Relaxed crystal structures

LiSr3NbO6 (R-3c), relaxed in r2SCAN:
{"group": "R-3c", "cell": {"a": 9.803, "c": 11.17}, "sites": [["Li", "6a", 0, 0, 0.25], ["Sr", "18e", 0.3534, 0, 0.25], ["Nb", "6b", 0, 0, 0], ["O", "36f", 0.0244, 0.1763, 0.3955]]}

NaSr3NbO6 (R-3c), relaxed in r2SCAN:
{"group": "R-3c", "cell": {"a": 9.781, "c": 11.579}, "sites": [["Na", "6a", 0, 0, 0.25], ["Sr", "18e", 0.3522, 0, 0.25], ["Nb", "6b", 0, 0, 0], ["O", "36f", 0.0257, 0.1793, 0.4004]]}

Sr3ScGaO6 (R-3c), relaxed in r2SCAN:
{"group": "R-3c", "cell": {"a": 9.724, "c": 10.904}, "sites": [["Sc", "6a", 0, 0, 0.25], ["Sr", "18e", 0.3658, 0, 0.25], ["Ga", "6b", 0, 0, 0], ["O", "36f", 0.0201, 0.1706, 0.3845]]}

Sr3YInO6 (R-3c), relaxed in r2SCAN:
{"group": "R-3c", "cell": {"a": 9.962, "c": 11.652}, "sites": [["Y", "6a", 0, 0, 0.25], ["Sr", "18e", 0.3628, 0, 0.25], ["In", "6b", 0, 0, 0], ["O", "36f", 0.0215, 0.1802, 0.383]]}

Sr3CaTiO6 (R-3c), relaxed in r2SCAN:
{"group": "R-3c", "cell": {"a": 9.729, "c": 11.483}, "sites": [["Ca", "6a", 0, 0, 0.25], ["Sr", "18e", 0.3617, 0, 0.25], ["Ti", "6b", 0, 0, 0], ["O", "36f", 0.0223, 0.175, 0.397]]}

Sr3CaSnO6 (R-3c), relaxed in r2SCAN:
{"group": "R-3c", "cell": {"a": 9.893, "c": 11.635}, "sites": [["Ca", "6a", 0, 0, 0.25], ["Sr", "18e", 0.3578, 0, 0.25], ["Sn", "6b", 0, 0, 0], ["O", "36f", 0.0249, 0.1806, 0.3931]]}

Sr3MgSnO6 (R-3c), relaxed in PBEsol:
{"group": "R-3c", "cell": {"a": 9.785, "c": 11.163}, "sites": [["Mg", "6a", 0, 0, 0.25], ["Sr", "18e", 0.3587, 0, 0.25], ["Sn", "6b", 0, 0, 0], ["O", "36f", 0.023, 0.1761, 0.3849]]}
